Relaxed point defects in Be2Sn2As3P (C2)

Each is one defect in a periodic cell, named by the atoms that it adds and removes. Nearby atoms may have rearranged, and its site needn't be the most stable one. Unless it was free, the lattice is the bulk crystal's, which may come from another functional.

Ta in place of one Sn atom (As18Be12P6Sn11Ta, charge -2, atomic moments summing to 0.8 μB), relaxed in r2SCAN:
48
Lattice="3.7785 -8.3423 4.9836 3.7785 8.3423 4.9836 -4.9164 0 9.9768" pbc="T T T"
Be 0.58 -0.008 1.911
As 1.411 -1.436 3.449
As 1.335 4.033 3.449
As 3.756 1.646 4.957
Sn 1.929 -5.692 5.648
Sn 1.909 5.451 5.58
Sn 1.87 -0.076 5.656
As -0.137 1.427 6.425
Be 4.364 -2.818 6.887
Be -1.883 0.011 6.872
Be 4.333 2.766 6.857
P 2.56 -1.748 7.49
P 2.528 3.819 7.464
P 2.584 -7.233 7.589
Be 0.743 -2.79 8.07
Be 0.729 2.75 8.055
As -1.052 -1.435 8.4
As 5.185 1.335 8.392
As -1.053 4.128 8.409
Ta 3.153 -5.614 9.311
Sn 3.209 -0.101 9.311
Sn 3.197 5.455 9.296
As 1.382 -3.917 9.934
As 1.334 1.638 9.951
As 1.329 7.188 9.956
Sn -0.515 -5.608 10.599
Sn -0.539 -0.091 10.596
Sn -0.551 5.472 10.601
As 3.698 -1.435 11.504
As -2.528 1.345 11.498
As 3.701 4.121 11.488
Be 1.883 -2.761 11.846
Be 1.903 2.775 11.864
P 0.082 -7.276 12.452
P 0.086 -1.708 12.469
P 0.092 3.853 12.462
Be 4.541 -0.014 13.047
Be -1.71 2.776 13.047
Be -1.721 -2.79 13.058
As 2.744 1.341 13.417
Sn 0.736 -5.648 14.297
Sn 0.731 -0.071 14.319
Sn 0.736 5.489 14.308
As -1.137 -3.924 14.943
As -1.12 7.233 14.958
As 1.229 -1.454 16.497
As 1.213 4.124 16.489
Be 2.068 -0.013 18.042

Ta in place of one Sn atom (As18Be12P6Sn11Ta, atomic moments summing to 0.7 μB), loosely relaxed in r2SCAN:
48
Lattice="3.7785 -8.3423 4.9836 3.7785 8.3423 4.9836 -4.9164 0 9.9768" pbc="T T T"
Be 0.585 -0.008 1.911
As 1.411 -1.446 3.449
As 1.357 4.052 3.514
As 3.781 7.214 4.993
Sn 1.923 -5.649 5.632
Sn 1.912 -0.078 5.616
Sn 1.914 5.483 5.633
As -0.091 1.411 6.411
Be 4.347 -2.808 6.87
Be -1.893 -0.002 6.861
Be 4.366 2.765 6.869
P 2.547 -1.707 7.465
P 2.556 3.848 7.468
P 2.544 -7.217 7.554
Be 0.731 -2.782 8.044
Be 0.749 2.781 8.065
As -1.05 -1.423 8.423
As 5.193 1.337 8.439
As -1.05 4.13 8.438
Ta 3.162 -5.624 9.304
Sn 3.188 -0.077 9.304
Sn 3.183 5.477 9.303
As 1.361 -3.958 9.92
As 1.326 1.637 9.953
As 1.311 7.183 9.958
Sn -0.533 -5.646 10.609
Sn -0.532 -0.078 10.6
Sn -0.543 5.468 10.62
As 3.687 -1.428 11.477
As -2.534 1.343 11.477
As 3.688 4.12 11.47
Be 1.9 -2.779 11.857
Be 1.892 2.763 11.866
P 0.089 -1.714 12.443
P 0.087 -7.278 12.457
P 0.09 3.856 12.473
Be -1.71 -2.796 13.045
Be 4.506 -0.017 13.056
Be -1.696 2.747 13.058
As 2.719 1.329 13.435
Sn 0.728 -5.643 14.293
Sn 0.722 -0.111 14.308
Sn 0.728 5.498 14.298
As -1.135 -3.928 14.945
As -1.126 1.618 14.95
As 1.235 -1.464 16.487
As 1.241 4.132 16.456
Be 2.061 -0.02 18.049

Ta in place of one Sn atom (As18Be12P6Sn11Ta, charge +1), relaxed in HSE06:
48
Lattice="3.7785 -8.3423 4.9836 3.7785 8.3423 4.9836 -4.9164 0 9.9768" pbc="T T T"
Be 0.594 -0.018 1.898
As 1.403 -1.45 3.448
As 1.314 4.061 3.521
As 3.773 7.196 4.982
Sn 1.916 -5.608 5.638
Sn 1.923 -0.064 5.586
Sn 1.905 5.478 5.67
As -0.114 1.435 6.386
Be 4.332 -2.774 6.858
Be -1.897 -0.015 6.875
Be 4.389 2.777 6.883
P 2.532 -1.67 7.467
P 2.569 3.848 7.483
P 2.567 -7.194 7.561
Be 0.741 -2.778 8.043
Be 0.749 2.803 8.081
As -1.041 -1.429 8.441
As -1.052 4.137 8.45
As 5.2 1.342 8.46
Ta 3.161 -5.623 9.3
Sn 3.189 -0.062 9.318
Sn 3.183 5.481 9.322
As 1.407 -3.985 9.944
As 1.321 1.643 9.958
As 1.311 7.185 9.975
Sn -0.527 -5.681 10.618
Sn -0.532 -0.077 10.607
Sn -0.552 5.473 10.628
As -2.509 -4.2 11.48
As 3.696 -1.407 11.49
As -2.535 1.335 11.482
As 3.679 4.126 11.488
Be 1.917 -2.76 11.885
Be 1.879 2.772 11.87
P 0.093 -1.705 12.446
P 0.096 -7.28 12.48
P 0.075 3.866 12.48
Be -1.701 -2.786 13.056
Be 4.506 0.001 13.09
Be -1.708 2.742 13.062
As 2.717 1.337 13.431
Sn 0.736 -5.64 14.308
Sn 0.728 -0.112 14.311
Sn 0.735 5.492 14.304
As -1.126 -3.918 14.951
As -1.12 1.634 14.961
As 1.229 -1.452 16.492
Be 2.058 -0.015 18.055

Ta in place of one Sn atom (As18Be12P6Sn11Ta, atomic moments summing to 0.7 μB), relaxed in HSE06:
48
Lattice="3.7785 -8.3423 4.9836 3.7785 8.3423 4.9836 -4.9164 0 9.9768" pbc="T T T"
Be 0.583 -0.002 1.91
As 1.406 -1.443 3.45
As 1.344 4.04 3.517
As 3.781 7.209 4.993
Sn 1.922 -5.647 5.636
Sn 1.908 -0.079 5.615
Sn 1.908 5.477 5.632
As -0.092 1.426 6.399
Be 4.346 -2.811 6.875
Be -1.887 0.006 6.857
Be 4.367 2.77 6.867
P 2.547 -1.705 7.467
P 2.555 3.849 7.469
P 2.545 -7.208 7.557
Be 0.734 -2.786 8.051
Be 0.745 2.78 8.065
As -1.05 -1.425 8.418
As 5.188 1.34 8.439
As -1.054 4.128 8.436
Ta 3.162 -5.629 9.3
Sn 3.189 -0.081 9.308
Sn 3.187 5.475 9.306
As 1.379 -3.975 9.918
As 1.327 1.637 9.955
As 1.315 7.185 9.957
Sn -0.529 -5.654 10.607
Sn -0.536 -0.082 10.597
Sn -0.545 5.466 10.616
As 3.686 -1.429 11.481
As -2.532 1.342 11.482
As 3.691 4.121 11.47
Be 1.899 -2.782 11.851
Be 1.894 2.767 11.865
P 0.089 -1.712 12.441
P 0.089 -7.275 12.46
P 0.091 3.86 12.472
Be -1.713 -2.792 13.049
Be 4.507 -0.01 13.056
Be -1.7 2.755 13.061
As 2.717 1.33 13.432
Sn 0.731 -5.647 14.298
Sn 0.727 -0.114 14.308
Sn 0.732 5.497 14.299
As -1.134 -3.93 14.947
As -1.127 1.618 14.949
As 1.233 -1.464 16.485
As 1.246 4.131 16.456
Be 2.059 -0.017 18.049

Ta in place of one Sn atom (As18Be12P6Sn11Ta, charge -1, atomic moments summing to 1.3 μB), relaxed in HSE06:
48
Lattice="3.7785 -8.3423 4.9836 3.7785 8.3423 4.9836 -4.9164 0 9.9768" pbc="T T T"
Be 0.577 -0.012 1.902
As 1.407 -1.434 3.466
As 1.349 4.074 3.459
As 3.771 1.637 4.976
As 3.783 7.203 4.99
Sn 1.88 -0.057 5.644
Sn 1.906 5.457 5.601
Sn 1.933 -5.672 5.656
As -0.129 1.412 6.45
Be 4.368 -2.786 6.877
Be -1.88 0.004 6.888
Be 4.352 2.778 6.875
P 2.572 -7.241 7.548
P 2.553 -1.702 7.472
P 2.541 3.852 7.473
Be 0.747 -2.782 8.087
Be 0.733 2.766 8.07
As -1.056 -1.434 8.437
As 5.181 1.349 8.442
As -1.058 4.135 8.445
Ta 3.171 -5.637 9.306
Sn 3.192 -0.086 9.318
Sn 3.191 5.469 9.315
As 1.396 -3.926 9.957
As 1.332 1.637 9.967
As 1.324 7.191 9.968
Sn -0.505 -5.612 10.61
Sn -0.535 -0.079 10.609
Sn -0.538 5.475 10.62
As 3.696 -1.436 11.491
As -2.532 1.347 11.49
As 3.709 4.124 11.487
Be 1.884 -2.765 11.863
Be 1.907 2.778 11.871
P 0.085 -7.264 12.46
P 0.085 -1.69 12.469
P 0.097 3.857 12.47
Be -1.719 -2.784 13.065
Be 4.531 -0.007 13.051
Be -1.716 2.787 13.064
As 2.738 1.348 13.438
Sn 0.727 -5.644 14.305
Sn 0.728 -0.068 14.313
Sn 0.728 5.482 14.311
As -1.138 -3.927 14.957
As 1.243 -1.435 16.474
As 1.237 4.127 16.474
Be 2.06 -0.002 18.052

Ta in place of one Sn atom (As18Be12P6Sn11Ta, charge -3), relaxed in HSE06:
48
Lattice="3.7785 -8.3423 4.9836 3.7785 8.3423 4.9836 -4.9164 0 9.9768" pbc="T T T"
Be 0.573 -0.006 1.95
As 1.301 3.965 3.45
As 1.421 -1.448 3.459
As 3.758 1.64 4.959
As 3.786 7.26 5.01
Sn 1.909 5.43 5.576
Sn 1.986 -5.732 5.69
Sn 1.874 -0.088 5.686
As -0.134 1.46 6.465
Be 4.387 -2.825 6.898
Be -1.876 0.018 6.893
Be 4.316 2.773 6.858
P 2.587 -1.763 7.517
P 2.52 3.818 7.488
P 2.6 -7.277 7.733
Be 0.756 -2.791 8.076
Be 0.727 2.762 8.099
As -1.043 -1.434 8.412
As 5.169 1.352 8.387
As -1.054 4.142 8.437
Sn 3.217 -0.094 9.319
Sn 3.217 5.438 9.314
Ta 3.141 -5.635 9.358
As 1.413 -3.905 9.937
As 1.335 1.639 9.979
As 1.346 7.181 9.974
Sn -0.505 -5.594 10.606
Sn -0.538 -0.086 10.613
Sn -0.529 5.477 10.635
As 3.703 -1.44 11.515
As -2.534 1.354 11.504
As 3.718 4.104 11.506
Be 1.884 -2.755 11.859
Be 1.913 2.783 11.888
P 0.082 -7.275 12.469
P 0.091 -1.704 12.485
P 0.088 3.849 12.492
Be -1.714 -2.787 13.061
Be 4.542 -0.041 13.075
Be -1.714 2.765 13.059
As 2.759 1.335 13.42
Sn 0.727 -5.635 14.302
Sn 0.74 -0.067 14.34
Sn 0.721 5.507 14.33
As -1.125 -3.898 14.942
As 1.242 -1.459 16.52
As 1.195 4.131 16.506
Be 2.059 0.001 18.061

Ta in place of one Sn atom (As18Be12P6Sn11Ta, charge -2, atomic moments summing to 0.9 μB), loosely relaxed in HSE06:
48
Lattice="3.7785 -8.3423 4.9836 3.7785 8.3423 4.9836 -4.9164 0 9.9768" pbc="T T T"
Be 0.578 -0.008 1.905
As 1.408 -1.435 3.448
As 1.345 4.044 3.443
Sn 1.929 -5.688 5.645
Sn 1.911 5.446 5.59
Sn 1.877 -0.074 5.653
As -0.134 1.42 6.435
Be 4.367 -2.807 6.886
Be -1.883 0.007 6.874
Be 4.336 2.768 6.859
P 2.556 -1.744 7.487
P 2.531 3.822 7.466
P 2.58 -7.238 7.57
Be 0.739 -2.788 8.072
Be 0.729 2.752 8.06
As -1.057 -1.434 8.411
As 5.185 1.338 8.401
As -1.056 4.13 8.416
Ta 3.157 -5.622 9.308
Sn 3.206 -0.101 9.306
Sn 3.196 5.456 9.297
As 1.379 -3.91 9.939
As 1.335 1.63 9.953
As 1.327 7.189 9.954
Sn -0.513 -5.612 10.602
Sn -0.537 -0.089 10.6
Sn -0.545 5.475 10.606
As 3.696 -1.437 11.498
As -2.528 1.343 11.497
As 3.703 4.12 11.487
Be 1.879 -2.76 11.851
Be 1.904 2.775 11.86
P 0.082 -7.276 12.453
P 0.081 -1.703 12.467
P 0.095 3.853 12.459
Be 4.537 -0.012 13.043
Be -1.709 2.778 13.05
Be -1.723 -2.79 13.061
As 2.738 1.34 13.417
Sn 0.732 -5.652 14.296
Sn 0.728 -0.074 14.316
Sn 0.731 5.483 14.304
As -1.136 -3.925 14.947
As -1.154 1.643 14.935
As -1.125 7.219 14.956
As 1.236 -1.45 16.49
As 1.219 4.123 16.485
Be 2.066 -0.012 18.044

Nb in place of one Sn atom (As18Be12NbP6Sn11, charge +1), loosely relaxed in r2SCAN:
48
Lattice="3.7785 -8.3423 4.9836 3.7785 8.3423 4.9836 -4.9164 0 9.9768" pbc="T T T"
Be 0.592 -0.027 1.891
As 1.406 -1.451 3.447
As 1.342 4.086 3.513
Sn 1.912 -5.615 5.629
Sn 1.928 -0.069 5.591
Sn 1.913 5.485 5.672
As -0.111 1.415 6.409
Be 4.337 -2.769 6.851
Be -1.899 -0.024 6.881
Be 4.386 2.775 6.885
P 2.563 -7.216 7.538
P 2.533 -1.674 7.467
P 2.57 3.848 7.485
Be 0.739 -2.779 8.04
Be 0.753 2.8 8.083
As -1.04 -1.43 8.448
As 5.201 1.338 8.454
As -1.048 4.139 8.454
Nb 3.162 -5.614 9.3
Sn 3.187 -0.059 9.313
Sn 3.183 5.484 9.324
As 1.376 -3.96 9.954
As 1.32 1.641 9.96
As 1.311 7.182 9.976
Sn -0.535 -5.672 10.622
Sn -0.532 -0.075 10.611
Sn -0.549 5.477 10.632
As -2.516 -4.198 11.482
As 3.694 -1.408 11.487
As -2.538 1.336 11.479
As 3.676 4.123 11.487
Be 1.913 -2.758 11.892
Be 1.881 2.766 11.873
P 0.091 -1.705 12.45
P 0.097 -7.28 12.478
P 0.079 3.865 12.48
Be -1.7 -2.79 13.055
Be 4.508 -0.006 13.086
Be -1.704 2.741 13.055
As 2.719 1.335 13.433
Sn 0.733 -5.637 14.308
Sn 0.724 -0.106 14.313
Sn 0.734 5.494 14.305
As -1.13 -3.919 14.951
As -1.121 1.637 14.962
As -1.141 7.199 14.952
As 1.232 -1.45 16.491
Be 2.062 -0.015 18.051

Nb in place of one Sn atom (As18Be12NbP6Sn11, charge -1, atomic moments summing to 1.6 μB), relaxed in r2SCAN:
48
Lattice="3.7785 -8.3423 4.9836 3.7785 8.3423 4.9836 -4.9164 0 9.9768" pbc="T T T"
Be 0.579 -0.014 1.9
As 1.411 -1.432 3.466
As 1.365 4.085 3.463
As 3.764 1.637 4.978
Sn 1.868 -0.056 5.647
Sn 1.901 5.463 5.594
Sn 1.928 -5.676 5.66
As -0.125 1.405 6.461
Be 4.369 -2.794 6.88
Be -1.883 0.01 6.886
Be 4.347 2.775 6.877
P 2.568 -7.254 7.53
P 2.555 -1.706 7.472
P 2.537 3.854 7.471
Be 0.746 -2.782 8.088
Be 0.735 2.76 8.07
As -1.057 -1.433 8.425
As 5.183 1.347 8.439
As -1.054 4.134 8.441
Nb 3.17 -5.632 9.304
Sn 3.199 -0.09 9.323
Sn 3.197 5.471 9.317
As 1.379 -3.921 9.96
As 1.334 1.637 9.97
As 1.326 7.193 9.967
Sn -0.51 -5.606 10.603
Sn -0.546 -0.081 10.602
Sn -0.544 5.477 10.617
As 3.69 -1.441 11.495
As -2.532 1.349 11.497
As 3.709 4.125 11.489
Be 1.878 -2.77 11.862
Be 1.911 2.777 11.871
P 0.083 -7.259 12.459
P 0.086 -1.688 12.472
P 0.104 3.855 12.469
Be 4.532 -0.012 13.044
Be -1.717 -2.784 13.064
Be -1.712 2.793 13.065
As 2.745 1.349 13.435
Sn 0.735 -5.642 14.31
Sn 0.737 -0.063 14.317
Sn 0.736 5.482 14.315
As -1.139 -3.929 14.956
As -1.129 7.204 14.966
As 1.236 -1.435 16.477
As 1.23 4.125 16.481
Be 2.062 -0.003 18.051

Nb in place of one Sn atom (As18Be12NbP6Sn11, charge -3), loosely relaxed in r2SCAN:
48
Lattice="3.7785 -8.3423 4.9836 3.7785 8.3423 4.9836 -4.9164 0 9.9768" pbc="T T T"
Be 0.568 0.002 1.927
As 1.418 -1.434 3.443
As 1.319 4.005 3.419
Sn 1.915 5.451 5.552
Sn 1.972 -5.718 5.662
Sn 1.865 -0.059 5.662
As -0.141 1.461 6.464
Be 4.308 2.787 6.834
Be 4.38 -2.8 6.87
Be -1.887 0.031 6.87
P 2.576 -1.736 7.485
P 2.516 3.834 7.471
P 2.581 -7.277 7.673
Be 0.744 -2.766 8.053
Be 0.723 2.774 8.081
As -1.05 -1.411 8.391
As 5.163 1.366 8.363
Nb 3.129 -5.613 9.325
Sn 3.205 -0.073 9.297
Sn 3.202 5.462 9.293
As 1.371 -3.863 9.925
As 1.328 1.658 9.963
As 1.325 7.195 9.95
Sn -0.523 -5.562 10.588
Sn -0.544 -0.068 10.591
Sn -0.534 5.488 10.618
As 3.691 -1.429 11.487
As -2.542 1.369 11.478
As 3.709 4.126 11.484
Be 1.872 -2.74 11.845
Be 1.911 2.795 11.87
P 0.072 -7.257 12.441
P 0.081 -1.688 12.465
P 0.09 3.86 12.471
Be -1.721 -2.773 13.034
Be 4.528 -0.03 13.043
Be -1.714 2.778 13.033
As 2.72 -4.184 13.406
As 2.75 1.352 13.41
Sn 0.715 -5.618 14.28
Sn 0.728 -0.049 14.32
Sn 0.711 5.528 14.305
As -1.135 -3.882 14.92
As -1.159 1.655 14.913
As -1.133 7.281 14.964
As 1.24 -1.442 16.498
As 1.177 4.152 16.476
Be 2.054 0.017 18.038

Nb in place of one Sn atom (As18Be12NbP6Sn11, charge -2, atomic moments summing to 1.1 μB), relaxed in r2SCAN:
48
Lattice="3.7785 -8.3423 4.9836 3.7785 8.3423 4.9836 -4.9164 0 9.9768" pbc="T T T"
Be 0.579 -0.01 1.902
As 1.409 -1.434 3.447
As 1.364 4.056 3.453
As 3.754 1.645 4.963
Sn 1.928 -5.689 5.649
Sn 1.909 5.453 5.584
Sn 1.867 -0.074 5.654
As -0.128 1.413 6.438
Be 4.368 -2.816 6.892
Be -1.882 0.016 6.872
Be 4.333 2.767 6.86
P 2.573 -7.253 7.549
P 2.559 -1.745 7.486
P 2.529 3.823 7.462
Be 0.738 -2.785 8.074
Be 0.732 2.745 8.055
As -1.058 -1.43 8.4
As 5.187 1.338 8.399
As -1.051 4.127 8.409
Nb 3.149 -5.611 9.301
Sn 3.21 -0.103 9.312
Sn 3.198 5.455 9.301
As 1.357 -3.904 9.941
As 1.336 1.636 9.954
As 1.329 7.191 9.957
Sn -0.516 -5.606 10.6
Sn -0.54 -0.09 10.598
Sn -0.551 5.472 10.601
As 3.693 -1.445 11.503
As -2.528 1.346 11.501
As 3.705 4.119 11.493
Be 1.875 -2.768 11.846
Be 1.908 2.773 11.863
P 0.08 -7.274 12.453
P 0.084 -1.709 12.469
P 0.101 3.85 12.459
Be 4.538 -0.018 13.04
Be -1.723 -2.789 13.062
Be -1.705 2.782 13.051
As 2.746 1.343 13.418
Sn 0.739 -5.648 14.298
Sn 0.732 -0.07 14.316
Sn 0.739 5.482 14.306
As -1.137 -3.925 14.948
As -1.119 7.221 14.955
As 1.229 -1.451 16.495
As 1.212 4.124 16.491
Be 2.068 -0.013 18.043

Nb in place of one Sn atom (As18Be12NbP6Sn11, atomic moments summing to 0.8 μB), relaxed in r2SCAN:
48
Lattice="3.7785 -8.3423 4.9836 3.7785 8.3423 4.9836 -4.9164 0 9.9768" pbc="T T T"
Be 0.581 -0.007 1.906
As 1.408 -1.443 3.448
As 1.357 4.051 3.514
As 3.785 7.209 4.991
Sn 1.921 -5.654 5.637
Sn 1.899 -0.077 5.616
Sn 1.905 5.478 5.627
As -0.093 1.416 6.41
Be 4.348 -2.809 6.873
Be -1.892 0.007 6.859
Be 4.364 2.768 6.868
P 2.544 -7.225 7.543
P 2.549 -1.706 7.465
P 2.553 3.849 7.468
Be 0.734 -2.784 8.05
Be 0.746 2.777 8.065
As -1.049 -1.423 8.413
As 5.189 1.339 8.436
As -1.054 4.128 8.432
Nb 3.163 -5.625 9.301
Sn 3.193 -0.083 9.312
Sn 3.191 5.474 9.308
As 1.365 -3.96 9.922
As 1.329 1.637 9.955
As 1.316 7.185 9.958
Sn -0.53 -5.646 10.601
Sn -0.54 -0.081 10.594
Sn -0.547 5.467 10.613
As 3.683 -1.432 11.484
As -2.533 1.342 11.486
As 3.692 4.119 11.474
Be 1.893 -2.78 11.853
Be 1.895 2.764 11.866
P 0.087 -1.709 12.444
P 0.086 -7.272 12.458
P 0.093 3.859 12.472
Be -1.712 -2.793 13.049
Be 4.511 -0.014 13.053
Be -1.697 2.756 13.061
As 2.723 1.331 13.431
Sn 0.735 -5.647 14.302
Sn 0.73 -0.109 14.31
Sn 0.737 5.493 14.302
As -1.135 -3.931 14.947
As -1.131 1.619 14.95
As 1.232 -1.463 16.489
As 1.242 4.131 16.462
Be 2.061 -0.017 18.049

Nb in place of one Sn atom (As18Be12NbP6Sn11, charge +1), relaxed in HSE06:
48
Lattice="3.7785 -8.3423 4.9836 3.7785 8.3423 4.9836 -4.9164 0 9.9768" pbc="T T T"
Be 0.594 -0.02 1.897
As 1.402 -1.45 3.449
As 1.318 4.069 3.519
As 3.775 7.199 4.981
Sn 1.918 -5.615 5.639
Sn 1.92 -0.062 5.587
Sn 1.907 5.479 5.669
As -0.119 1.433 6.391
Be 4.333 -2.772 6.856
Be -1.898 -0.017 6.876
Be 4.388 2.777 6.883
P 2.532 -1.671 7.466
P 2.569 3.848 7.483
P 2.567 -7.205 7.553
Be 0.742 -2.78 8.042
Be 0.75 2.803 8.08
As -1.039 -1.43 8.443
As -1.052 4.137 8.45
As 5.199 1.341 8.457
Nb 3.16 -5.622 9.297
Sn 3.189 -0.063 9.317
Sn 3.184 5.48 9.322
As 1.404 -3.977 9.95
As 1.322 1.642 9.958
As 1.312 7.185 9.975
Sn -0.525 -5.678 10.619
Sn -0.532 -0.076 10.609
Sn -0.55 5.473 10.628
As -2.51 -4.198 11.48
As 3.697 -1.407 11.49
As -2.535 1.336 11.482
As 3.68 4.123 11.487
Be 1.916 -2.758 11.888
Be 1.88 2.77 11.871
P 0.091 -1.704 12.447
P 0.096 -7.28 12.48
P 0.076 3.866 12.481
Be -1.702 -2.787 13.057
Be 4.508 0.001 13.089
Be -1.709 2.743 13.061
As 2.718 1.337 13.432
Sn 0.735 -5.64 14.308
Sn 0.727 -0.111 14.312
Sn 0.735 5.492 14.304
As -1.128 -3.919 14.952
As -1.122 1.635 14.961
As 1.231 -1.452 16.491
Be 2.058 -0.015 18.055

Nb in place of one Sn atom (As18Be12NbP6Sn11, charge -1, atomic moments summing to 1.6 μB), relaxed in HSE06:
48
Lattice="3.7785 -8.3423 4.9836 3.7785 8.3423 4.9836 -4.9164 0 9.9768" pbc="T T T"
Be 0.576 -0.014 1.896
As 1.406 -1.432 3.468
As 1.369 4.092 3.458
As 3.779 -3.928 4.983
As 3.77 1.638 4.978
Sn 1.879 -0.056 5.644
Sn 1.909 5.46 5.603
Sn 1.933 -5.673 5.654
As -0.122 1.402 6.465
Be 4.371 -2.784 6.881
Be -1.878 0.007 6.888
Be 4.353 2.778 6.877
P 2.563 -7.259 7.519
P 2.551 -1.701 7.47
P 2.541 3.854 7.474
Be 0.743 -2.782 8.091
Be 0.735 2.761 8.072
As -1.059 -1.433 8.438
As 5.18 1.348 8.443
As -1.057 4.134 8.446
Nb 3.17 -5.638 9.297
Sn 3.191 -0.089 9.319
Sn 3.191 5.471 9.315
As 1.376 -3.918 9.964
As 1.334 1.636 9.971
As 1.324 7.193 9.968
Sn -0.507 -5.611 10.612
Sn -0.536 -0.079 10.61
Sn -0.539 5.476 10.619
As 3.692 -1.442 11.49
As -2.533 1.347 11.493
As 3.71 4.123 11.486
Be 1.878 -2.769 11.863
Be 1.911 2.777 11.871
P 0.086 -7.261 12.46
P 0.083 -1.688 12.471
P 0.103 3.856 12.467
Be 4.529 -0.011 13.044
Be -1.721 -2.783 13.068
Be -1.713 2.794 13.065
As 2.738 1.348 13.44
Sn 0.728 -5.644 14.307
Sn 0.727 -0.067 14.313
Sn 0.729 5.479 14.31
As -1.131 7.198 14.963
As 1.243 -1.432 16.472
As 1.237 4.127 16.474
Be 2.061 0 18.052

Nb in place of one Sn atom (As18Be12NbP6Sn11, charge -3), relaxed in HSE06:
48
Lattice="3.7785 -8.3423 4.9836 3.7785 8.3423 4.9836 -4.9164 0 9.9768" pbc="T T T"
Be 0.563 0.011 1.92
As 1.411 -1.422 3.447
As 1.314 4.002 3.429
As 3.745 1.661 4.942
Sn 1.904 5.446 5.55
Sn 1.965 -5.712 5.662
Sn 1.861 -0.063 5.672
As -0.141 1.464 6.442
Be 4.305 2.789 6.842
Be 4.384 -2.809 6.881
Be -1.881 0.039 6.872
P 2.578 -1.747 7.492
P 2.507 3.837 7.465
P 2.584 -7.254 7.652
Be 0.744 -2.772 8.064
Be 0.715 2.766 8.073
As -1.058 -1.416 8.392
As 5.162 1.364 8.372
Nb 3.131 -5.617 9.319
Sn 3.206 -0.085 9.299
Sn 3.206 5.459 9.29
As 1.395 -3.878 9.921
As 1.339 7.202 9.948
As 1.329 1.651 9.96
Sn -0.511 -5.562 10.588
Sn -0.547 -0.072 10.593
Sn -0.536 5.495 10.609
As 3.693 -1.432 11.49
As -2.538 1.371 11.486
As 3.711 4.124 11.484
Be 1.868 -2.741 11.836
Be 1.911 2.796 11.866
P 0.073 -7.253 12.444
P 0.08 -1.683 12.47
P 0.09 3.867 12.464
Be -1.728 -2.769 13.047
Be 4.541 -0.021 13.037
Be -1.718 2.793 13.039
As 2.715 -4.188 13.4
As 2.758 1.357 13.406
Sn 0.719 -5.623 14.282
Sn 0.733 -0.04 14.317
Sn 0.713 5.517 14.307
As -1.137 -3.893 14.927
As -1.134 7.267 14.963
As 1.234 -1.439 16.49
As 1.181 4.146 16.486
Be 2.054 0.015 18.038

Nb in place of one Sn atom (As18Be12NbP6Sn11, charge -2, atomic moments summing to 1.2 μB), relaxed in HSE06:
48
Lattice="3.7785 -8.3423 4.9836 3.7785 8.3423 4.9836 -4.9164 0 9.9768" pbc="T T T"
Be 0.575 -0.011 1.897
As 1.407 -1.433 3.447
As 1.373 4.069 3.447
As 3.762 1.642 4.963
Sn 1.93 -5.686 5.643
Sn 1.876 -0.072 5.648
Sn 1.914 5.45 5.597
As -0.125 1.408 6.448
Be 4.369 -2.803 6.891
Be -1.88 0.011 6.874
Be 4.338 2.768 6.861
P 2.567 -7.259 7.533
P 2.552 -1.739 7.481
P 2.534 3.824 7.466
Be 0.735 -2.785 8.078
Be 0.732 2.749 8.06
As -1.061 -1.431 8.413
As 5.185 1.339 8.407
As -1.055 4.129 8.416
Nb 3.157 -5.621 9.296
Sn 3.203 -0.104 9.308
Sn 3.196 5.459 9.3
As 1.355 -3.903 9.946
As 1.337 1.63 9.956
As 1.326 7.192 9.956
Sn -0.52 -5.613 10.603
Sn -0.535 -0.089 10.602
Sn -0.544 5.476 10.608
As 3.69 -1.448 11.496
As -2.53 1.342 11.499
As 3.706 4.119 11.49
Be 1.871 -2.767 11.849
Be 1.909 2.774 11.86
P 0.084 -7.273 12.452
P 0.079 -1.702 12.47
P 0.101 3.85 12.456
Be 4.534 -0.018 13.036
Be -1.724 -2.788 13.064
Be -1.707 2.783 13.052
As 2.739 1.341 13.415
Sn 0.733 -5.652 14.297
Sn 0.729 -0.073 14.318
Sn 0.734 5.477 14.3
As -1.135 -3.925 14.952
As -1.124 7.21 14.952
As 1.237 -1.447 16.49
As 1.218 4.124 16.486
Be 2.068 -0.009 18.043

Cr in place of one Sn atom (As18Be12CrP6Sn11, charge +2, atomic moments summing to 2 μB), relaxed in r2SCAN:
48
Lattice="3.7785 -8.3423 4.9836 3.7785 8.3423 4.9836 -4.9164 0 9.9768" pbc="T T T"
Be 0.562 -0.018 1.916
As 1.412 -1.413 3.462
As 3.75 7.214 5
Sn 1.882 -0.033 5.621
Sn 1.895 5.439 5.613
Sn 1.939 -5.643 5.663
As -0.142 1.466 6.364
Be 4.342 -2.811 6.867
Be -1.87 -0.005 6.868
Be 4.385 2.749 6.866
P 2.529 -1.674 7.457
P 2.553 3.868 7.482
P 2.581 -7.148 7.598
Be 0.729 2.742 8.049
Be 0.761 -2.832 8.073
As -1.028 -1.428 8.444
As 5.056 -4.308 8.492
As 5.17 1.358 8.471
As -1.045 4.142 8.462
Cr 3.164 -5.627 9.304
Sn 3.175 -0.099 9.324
Sn 3.181 5.491 9.318
As 1.454 -3.992 9.944
As 1.321 1.652 9.947
As 1.315 7.221 9.973
Sn -0.495 -5.629 10.612
Sn -0.524 -0.091 10.612
Sn -0.517 5.487 10.619
As 3.718 -1.404 11.503
As -2.524 1.342 11.486
As 3.69 4.141 11.476
Be 1.913 2.749 11.845
Be 1.933 -2.807 11.855
P 0.112 -1.711 12.45
P 0.082 -7.264 12.474
P 0.087 3.882 12.471
Be -1.736 -2.793 13.054
Be 4.543 0.007 13.076
Be -1.717 2.752 13.059
As 2.713 1.352 13.454
Sn 0.719 -5.642 14.312
Sn 0.72 -0.111 14.318
Sn 0.724 5.5 14.308
As -1.14 -3.906 14.947
As -1.136 1.646 14.956
As 1.216 -1.449 16.506
As 1.255 4.147 16.458
Be 2.062 -0.049 18.06
